Relaxed structures from a DFT study of the aqueous equilibrium [Ti(C6H4O2)(OH)2(H2O)2] + C6H6O2 ⇌ [Ti(C6H4O2)2(H2O)2] + 2 H2O; ligand, in any protonation state: catecholate

They can include metastable forms and fragments. Learned potentials proposed many of the starting structures.

A dissolved species (12 C, 14 H, 7 O and 1 Ti atoms, singlet), relaxed in B3LYP-D4 in a continuum of water:
34
pbc="F F F"
Ti 1.057 -0.412 0.21
O -1.325 -3.017 1.651
C -2.006 -1.924 2.099
C -3.289 -2.094 2.625
C -4.012 -0.994 3.096
C -3.455 0.289 3.043
C -2.172 0.468 2.52
C -1.436 -0.629 2.049
O -0.194 -0.482 1.563
H -3.711 -3.102 2.66
H -5.015 -1.143 3.505
H -4.017 1.151 3.408
H -1.713 1.458 2.471
O 1.947 -0.355 -1.534
C 2.041 0.867 -2.088
C 2.613 1.167 -3.325
C 2.639 2.504 -3.754
C 2.097 3.522 -2.961
C 1.516 3.226 -1.717
C 1.491 1.9 -1.289
O 0.961 1.458 -0.127
H 3.034 0.366 -3.939
H 3.088 2.749 -4.721
H 2.124 4.558 -3.31
H 1.087 4.011 -1.088
O 1.07 -2.59 0.012
O -0.713 -0.772 -1.087
O 2.567 -0.579 1.259
H -0.471 -2.767 1.248
H 0.816 -2.985 -0.839
H 1.889 -3.035 0.289
H -1.419 -1.364 -0.782
H -0.525 -1.023 -2.006
H 3.438 -0.427 0.859

A dissolved species (12 C, 16 H, 8 O and 1 Ti atoms, singlet), relaxed in B3LYP-D4 in a continuum of water:
37
pbc="F F F"
Ti -1.716 -0.063 1.815
O -2.555 0.254 -1.724
C -1.31 -0.243 -2.045
C -0.811 -0.197 -3.346
C 0.463 -0.7 -3.629
C 1.236 -1.247 -2.6
C 0.738 -1.29 -1.296
C -0.541 -0.792 -0.992
O -1.017 -0.85 0.254
H -1.432 0.237 -4.135
H 0.846 -0.66 -4.651
H 2.235 -1.639 -2.809
H 1.332 -1.707 -0.482
O 0.942 2.247 0.451
C 1.733 1.197 0.849
C 2.999 0.975 0.308
C 3.765 -0.115 0.733
C 3.261 -0.982 1.707
C 1.992 -0.757 2.251
C 1.212 0.331 1.835
O -0.011 0.556 2.354
H 3.373 1.66 -0.459
H 4.754 -0.281 0.3
H 3.851 -1.836 2.045
H 1.579 -1.426 3.01
O -2.696 1.021 2.973
O -1.911 -1.602 2.817
O -1.773 1.843 0.507
O -3.627 -0.383 0.731
H -4.354 0.21 0.979
H -2.113 1.608 -0.376
H -1.528 -2.438 2.51
H -3.467 -0.244 -0.229
H -0.827 2.079 0.375
H -3.024 0.557 -2.518
H -2.979 1.918 2.739
H 1.38 2.757 -0.249

A dissolved species (12 C, 12 H, 6 O and 1 Ti atoms, singlet), relaxed in B3LYP-D4 in a continuum of water:
31
pbc="F F F"
Ti -0.432 -0.102 0.49
O -1.845 -0.081 -0.844
C -1.727 -1.006 -1.816
C -2.649 -1.254 -2.833
C -2.369 -2.267 -3.764
C -1.189 -3.015 -3.679
C -0.255 -2.768 -2.659
C -0.531 -1.762 -1.735
O 0.264 -1.394 -0.706
H -3.569 -0.667 -2.891
H -3.085 -2.472 -4.565
H -0.988 -3.801 -4.411
H 0.67 -3.345 -2.581
O 0.519 1.458 -0.036
C 1.466 1.911 0.814
C 2.2 3.086 0.666
C 3.16 3.403 1.641
C 3.373 2.559 2.737
C 2.632 1.375 2.889
C 1.677 1.056 1.923
O 0.882 -0.032 1.918
H 2.026 3.737 -0.194
H 3.744 4.321 1.54
H 4.123 2.821 3.487
H 2.791 0.71 3.741
O -1.229 -1.745 1.613
O -1.827 1.071 1.591
H -1.772 -2.388 1.126
H -1.697 -1.562 2.444
H -1.597 1.336 2.498
H -2.766 0.822 1.598

A dissolved species (12 C, 12 H, 6 O and 1 Ti atoms, singlet), relaxed in B3LYP-D4 in a continuum of water:
31
pbc="F F F"
Ti -0.6 1.613 -0.05
O -0.396 1.176 -1.924
C -1.044 0.068 -2.335
C -0.978 -0.497 -3.609
C -1.733 -1.652 -3.875
C -2.535 -2.228 -2.883
C -2.601 -1.665 -1.597
C -1.852 -0.519 -1.332
O -1.8 0.136 -0.152
H -0.349 -0.04 -4.377
H -1.69 -2.102 -4.87
H -3.115 -3.127 -3.106
H -3.221 -2.107 -0.814
O -0.15 1.466 1.779
C 0.744 0.627 2.335
C 0.999 0.552 3.707
C 1.953 -0.359 4.179
C 2.648 -1.187 3.292
C 2.401 -1.118 1.913
C 1.453 -0.213 1.454
O 1.097 -0.016 0.145
H 0.448 1.205 4.388
H 2.152 -0.419 5.252
H 3.39 -1.895 3.669
H 2.934 -1.757 1.204
O 1.109 2.836 -0.471
O -1.746 3.025 0.045
H 1.538 -0.608 -0.485
H 1.657 3.095 0.289
H 1.723 2.517 -1.154
H -2.437 3.194 -0.616

A dissolved species with 12 outer waters (12 C, 36 H, 18 O and 1 Ti atoms, singlet), relaxed in B3LYP-D4 in a continuum of water:
67
pbc="F F F"
Ti -1.452 -0.6 0.042
O -0.513 -0.258 -1.675
C -0.752 -1.184 -2.632
C -0.077 -1.281 -3.848
C -0.428 -2.313 -4.736
C -1.435 -3.225 -4.403
C -2.114 -3.131 -3.176
C -1.765 -2.11 -2.291
O -2.305 -1.909 -1.073
H 0.712 -0.565 -4.091
H 0.094 -2.401 -5.691
H -1.698 -4.025 -5.1
H -2.896 -3.844 -2.904
O -1.679 -1.389 1.743
C -0.827 -2.267 2.305
C -0.938 -2.74 3.614
C 0.008 -3.658 4.092
C 1.053 -4.096 3.271
C 1.176 -3.618 1.956
C 0.235 -2.707 1.488
O 0.226 -2.131 0.253
H -1.761 -2.392 4.242
H -0.075 -4.033 5.115
H 1.785 -4.812 3.651
H 1.992 -3.944 1.308
O 0.057 0.673 0.759
O -2.756 0.645 0.217
H 0.787 -2.599 -0.458
H 0.126 0.721 1.764
H 0.954 0.52 0.366
H -3.013 1.355 -0.43
O 0.036 0.943 3.347
H 0.058 0.116 3.853
H 0.803 1.496 3.661
O 3.79 -1.685 -1.464
H 4.254 -1.543 -2.303
H 3.256 -0.862 -1.316
O -2.467 2.104 2.588
H -1.615 1.778 2.946
H -2.628 1.525 1.81
O 2.59 3.056 -1.379
H 1.759 3.361 -0.959
H 2.518 3.331 -2.306
O -2.284 4.241 0.782
H -2.75 3.827 0.025
H -2.36 3.574 1.505
O -0.763 2.386 -2.489
H -0.341 2.854 -1.741
H -0.643 1.436 -2.258
O 2.063 2.575 4.018
H 2.07 3.223 3.266
H 2.922 2.128 3.975
O 2.097 0.374 -0.973
H 1.279 0.166 -1.478
H 2.321 1.31 -1.197
O 0.199 3.391 0.059
H 0.091 2.454 0.334
H -0.666 3.815 0.298
O 1.61 -3.283 -1.586
H 2.455 -2.761 -1.614
H 1.155 -3.068 -2.417
O 1.933 4.372 1.97
H 1.329 4.031 1.266
H 2.78 4.519 1.523
O -3.223 2.724 -1.42
H -2.39 2.642 -1.958
H -3.959 2.766 -2.049

A dissolved species with 12 outer waters (12 C, 36 H, 18 O and 1 Ti atoms, singlet), relaxed in B3LYP-D4 in a continuum of water:
67
pbc="F F F"
Ti -0.89 -0.224 0.075
O -0.716 -0.94 -1.744
C -1.423 -2.059 -1.996
C -1.356 -2.821 -3.162
C -2.176 -3.956 -3.275
C -3.043 -4.319 -2.239
C -3.11 -3.556 -1.061
C -2.297 -2.43 -0.947
O -2.243 -1.601 0.12
H -0.675 -2.529 -3.964
H -2.133 -4.56 -4.185
H -3.674 -5.205 -2.341
H -3.78 -3.831 -0.243
O -0.615 -0.159 1.95
C 0.259 -0.942 2.61
C 0.527 -0.833 3.977
C 1.501 -1.661 4.552
C 2.2 -2.587 3.77
C 1.928 -2.711 2.399
C 0.957 -1.891 1.836
O 0.568 -1.905 0.525
H -0.015 -0.095 4.572
H 1.717 -1.576 5.619
H 2.961 -3.225 4.226
H 2.459 -3.435 1.777
O 0.858 0.777 -0.341
O -1.933 1.27 -0.126
H 1.288 -2.171 -0.143
H 1.462 0.972 0.437
H 1.439 0.484 -1.103
H -2.915 1.25 -0.317
O 4.251 2.761 0.171
H 5.087 2.838 0.655
H 3.655 2.245 0.765
O 2.322 0.048 -2.417
H 3.108 0.652 -2.47
H 1.663 0.35 -3.083
O 2.352 -2.419 -1.26
H 2.04 -3.092 -1.885
H 2.375 -1.573 -1.772
O 4.439 1.733 -2.355
H 5.29 1.277 -2.44
H 4.425 2.087 -1.43
O -1.434 3.316 1.704
H -1.258 4.063 1.088
H -1.622 2.558 1.105
O -4.571 1.131 -0.538
H -4.757 0.398 0.101
H -5.03 1.906 -0.18
O -0.012 0.775 -3.749
H -0.204 1.626 -3.31
H -0.341 0.112 -3.094
O 2.434 1.355 1.687
H 2.669 0.554 2.18
H 1.846 1.89 2.294
O -4.716 -1.034 1.133
H -3.8 -1.295 0.87
H -4.648 -0.791 2.069
O -0.513 2.973 -1.842
H 0.354 2.708 -1.494
H -1.123 2.402 -1.318
O -0.867 5.232 -0.26
H -0.755 4.513 -0.928
H -1.642 5.732 -0.556
O 0.765 2.789 3.195
H 1.126 3.647 3.461
H -0.038 3.001 2.645

A dissolved species with 12 outer waters (12 C, 36 H, 18 O and 1 Ti atoms, singlet), relaxed in B3LYP-D4 in a continuum of water:
67
pbc="F F F"
Ti 1.215 -0.045 -0.755
O 0.089 -0.12 -2.361
C 0.204 -1.25 -3.09
C -0.586 -1.604 -4.182
C -0.334 -2.827 -4.825
C 0.688 -3.673 -4.379
C 1.487 -3.319 -3.279
C 1.24 -2.104 -2.64
O 1.916 -1.614 -1.582
H -1.384 -0.937 -4.518
H -0.947 -3.119 -5.682
H 0.869 -4.623 -4.889
H 2.287 -3.972 -2.922
O 2.54 1.228 -1.263
C 3.361 1.682 -0.295
C 4.298 2.704 -0.429
C 5.08 3.05 0.686
C 4.921 2.383 1.906
C 3.978 1.351 2.044
C 3.202 1.004 0.939
O 2.255 0.045 0.904
H 4.413 3.219 -1.386
H 5.818 3.851 0.595
H 5.536 2.666 2.764
H 3.845 0.825 2.992
O -0.038 -1.279 0.386
O -0.084 1.487 -0.249
H -0.944 -1.434 -0.021
H -0.189 -1.008 1.339
H -0.049 1.748 0.714
H -1.054 1.378 -0.492
O 1.223 -3.727 1.014
H 0.732 -2.943 0.683
H 0.536 -4.334 1.329
O -0.226 -0.627 2.948
H 0.596 -1.12 3.185
H -0.981 -1.044 3.425
O -2.566 2.88 3.11
H -2.628 3.839 2.987
H -1.638 2.649 2.869
O -4.165 1.522 1.286
H -3.615 1.997 1.953
H -4.133 0.57 1.546
O -0.425 2.106 -3.841
H -0.224 1.316 -3.28
H 0.149 2.807 -3.497
O -2.46 -1.507 -0.608
H -2.582 -0.558 -0.883
H -2.594 -2.046 -1.402
O -3.057 2.488 -3.224
H -2.105 2.438 -3.497
H -3.242 3.433 -3.117
O -2.615 1.146 -0.891
H -2.874 1.668 -1.691
H -3.224 1.393 -0.145
O 2.237 -1.856 2.904
H 2.353 -1.166 2.209
H 1.962 -2.642 2.385
O -0.062 1.993 2.37
H -0.068 1.054 2.692
H 0.748 2.393 2.721
O -4.016 -1.212 1.74
H -3.468 -1.434 2.522
H -3.476 -1.452 0.958
O -2.479 -1.74 4.058
H -2.837 -1.301 4.846
H -2.406 -2.676 4.305

A dissolved species with 12 outer waters (12 C, 36 H, 18 O and 1 Ti atoms, singlet), relaxed in B3LYP-D4 in a continuum of water:
67
pbc="F F F"
Ti 0.564 0.391 -0.51
O -0.759 0.426 -1.938
C -0.55 -0.407 -2.981
C -1.407 -0.597 -4.066
C -1.048 -1.531 -5.052
C 0.143 -2.258 -4.949
C 1.007 -2.07 -3.859
C 0.656 -1.14 -2.881
O 1.371 -0.852 -1.777
H -2.336 -0.028 -4.135
H -1.711 -1.689 -5.906
H 0.406 -2.982 -5.724
H 1.939 -2.633 -3.766
O 1.502 1.995 -0.947
C 2.619 2.278 -0.25
C 3.407 3.42 -0.392
C 4.547 3.553 0.417
C 4.887 2.562 1.345
C 4.095 1.411 1.491
C 2.961 1.278 0.691
O 2.084 0.253 0.716
H 3.132 4.187 -1.119
H 5.175 4.442 0.317
H 5.777 2.681 1.967
H 4.35 0.634 2.214
O -0.174 -1.231 0.508
O -0.713 1.512 0.665
H -0.801 -1.803 -0.017
H -0.471 -1.202 1.469
H -0.243 1.956 1.439
H -1.537 1.086 1.049
O -3.894 -1.258 -0.064
H -3.217 -1.913 -0.345
H -4.717 -1.755 0.053
O -2.874 0.479 1.803
H -3.323 -0.141 1.182
H -3.487 1.24 1.945
O 2.351 -3.14 -0.609
H 2.057 -2.285 -1.005
H 2.487 -2.937 0.329
O 0.115 -4.699 -0.991
H 0.043 -5.326 -0.255
H 0.938 -4.176 -0.808
O -4.402 2.755 1.944
H -3.891 3.105 1.17
H -4.179 3.34 2.684
O 2.552 -1.558 2.648
H 1.924 -2.291 2.558
H 2.384 -0.975 1.864
O -3.432 1.05 -1.658
H -3.736 0.292 -1.117
H -2.475 0.861 -1.795
O -1.013 -1.107 2.999
H -1.746 -0.482 2.799
H -0.344 -0.585 3.496
O 0.581 2.544 2.701
H 0.035 3.107 3.27
H 0.82 1.764 3.26
O -1.744 -2.753 -1.024
H -1.143 -3.548 -1.019
H -1.672 -2.39 -1.922
O -2.907 3.356 -0.272
H -3.189 2.559 -0.788
H -2.022 3.097 0.043
O 1.139 0.257 4.124
H 1.755 -0.402 3.711
H 1.352 0.276 5.068

A dissolved species with 12 outer waters (12 C, 38 H, 19 O and 1 Ti atoms, singlet), relaxed in B3LYP-D4 in a continuum of water:
70
pbc="F F F"
Ti -0.073 1.705 -0.019
O -2.071 -1.232 0.995
C -2.562 -0.445 2.004
C -3.38 -1.023 2.975
C -3.92 -0.238 3.998
C -3.642 1.132 4.049
C -2.827 1.718 3.077
C -2.282 0.941 2.045
O -1.5 1.487 1.106
H -3.583 -2.095 2.917
H -4.557 -0.701 4.755
H -4.06 1.75 4.848
H -2.6 2.786 3.097
O 1.378 1.984 -1.427
C 1.564 3.286 -1.743
C 2.542 3.771 -2.612
C 2.61 5.153 -2.857
C 1.711 6.031 -2.243
C 0.723 5.547 -1.37
C 0.655 4.176 -1.124
O -0.242 3.576 -0.313
H 3.238 3.076 -3.086
H 3.375 5.541 -3.534
H 1.774 7.104 -2.441
H 0.013 6.222 -0.884
O 0.233 -0.371 -0.231
O -1.371 1.289 -1.709
O 1.192 1.683 1.35
H -1.287 -0.824 0.55
H 0.327 -0.84 -1.117
H 0.808 -0.869 0.426
H -2.035 0.555 -1.641
H -0.896 1.152 -2.559
H 2.131 1.575 1.071
O -1.158 -4.852 -0.775
H -0.886 -4.406 0.065
H -0.367 -5.328 -1.073
O 0.56 -1.632 -2.505
H 0.555 -0.877 -3.136
H -0.278 -2.146 -2.663
O 2.963 -2.805 -1.969
H 2.096 -2.398 -2.22
H 3.509 -2.754 -2.769
O 3.628 1.227 0.026
H 2.96 1.371 -0.679
H 3.765 0.254 0.062
O 1.572 -1.798 1.538
H 2.512 -1.746 1.243
H 1.463 -1.221 2.332
O 0.507 0.81 -3.687
H 1.025 1.239 -2.96
H 0.746 1.265 -4.508
O 3.939 -1.544 0.221
H 4.8 -1.92 0.459
H 3.655 -2.012 -0.609
O -1.083 -4.191 4.212
H -1.252 -5.144 4.234
H -0.894 -3.992 3.265
O -0.587 -3.514 1.566
H -1.233 -2.787 1.435
H 0.28 -3.046 1.542
O 0.885 0.038 3.464
H 0.938 0.71 2.735
H -0.064 -0.098 3.607
O -1.765 -2.968 -2.71
H -2.343 -2.28 -2.315
H -1.616 -3.637 -1.998
O -3.126 -0.792 -1.533
H -3.025 -1.025 -0.586
H -4.067 -0.604 -1.665

A dissolved species with 12 outer waters (12 C, 38 H, 19 O and 1 Ti atoms, singlet), relaxed in B3LYP-D4 in a continuum of water:
70
pbc="F F F"
Ti 0.86 0.655 0.515
O -1.12 -2.095 3.257
C -1.954 -1.043 3.013
C -3.291 -1.161 3.404
C -4.201 -0.133 3.145
C -3.772 1.03 2.495
C -2.438 1.155 2.102
C -1.518 0.124 2.347
O -0.237 0.22 1.949
H -3.606 -2.077 3.909
H -5.243 -0.242 3.455
H -4.475 1.842 2.291
H -2.085 2.05 1.589
O 1.61 1.098 -1.277
C 1.252 2.295 -1.767
C 1.56 2.785 -3.036
C 1.088 4.057 -3.407
C 0.326 4.823 -2.517
C 0.017 4.333 -1.236
C 0.48 3.071 -0.866
O 0.244 2.467 0.313
H 2.15 2.176 -3.725
H 1.323 4.449 -4.4
H -0.037 5.808 -2.818
H -0.583 4.919 -0.535
O 1.528 -1.335 0.079
O -0.817 0.024 -0.695
O 2.419 0.907 1.457
H -0.176 -1.953 2.983
H 0.902 -1.982 -0.377
H 2.359 -1.332 -0.457
H -1.508 -0.636 -0.43
H -0.622 -0.133 -1.663
H 3.318 0.963 1.039
O -2.099 -2.499 -2.731
H -2.605 -2.217 -1.936
H -2.648 -3.159 -3.182
O 1.48 -2.4 2.634
H 1.607 -3.36 2.629
H 1.606 -2.108 1.702
O -0.459 -0.358 -3.307
H -0.911 0.454 -3.637
H -1.116 -1.084 -3.361
O 0.019 -3.222 -0.958
H -0.624 -2.999 -1.664
H -0.544 -3.511 -0.206
O 3.159 -0.456 3.7
H 2.864 0.139 2.967
H 2.634 -1.265 3.517
O 3.59 -0.651 -1.583
H 3.777 -1.044 -2.448
H 2.924 0.068 -1.732
O 5.627 -0.842 2.55
H 5.723 -1.779 2.322
H 4.754 -0.778 3.017
O -1.73 -3.776 1.152
H -2.179 -4.609 1.36
H -1.51 -3.354 2.013
O -1.661 2.077 -3.919
H -2.076 2.144 -3.026
H -0.903 2.686 -3.882
O -2.859 -1.692 -0.214
H -3.58 -1.265 0.273
H -2.578 -2.465 0.332
O 4.925 0.779 0.402
H 5.254 0.16 1.097
H 4.658 0.211 -0.351
O -2.692 2.05 -1.353
H -2.04 1.406 -1
H -3.542 1.586 -1.31
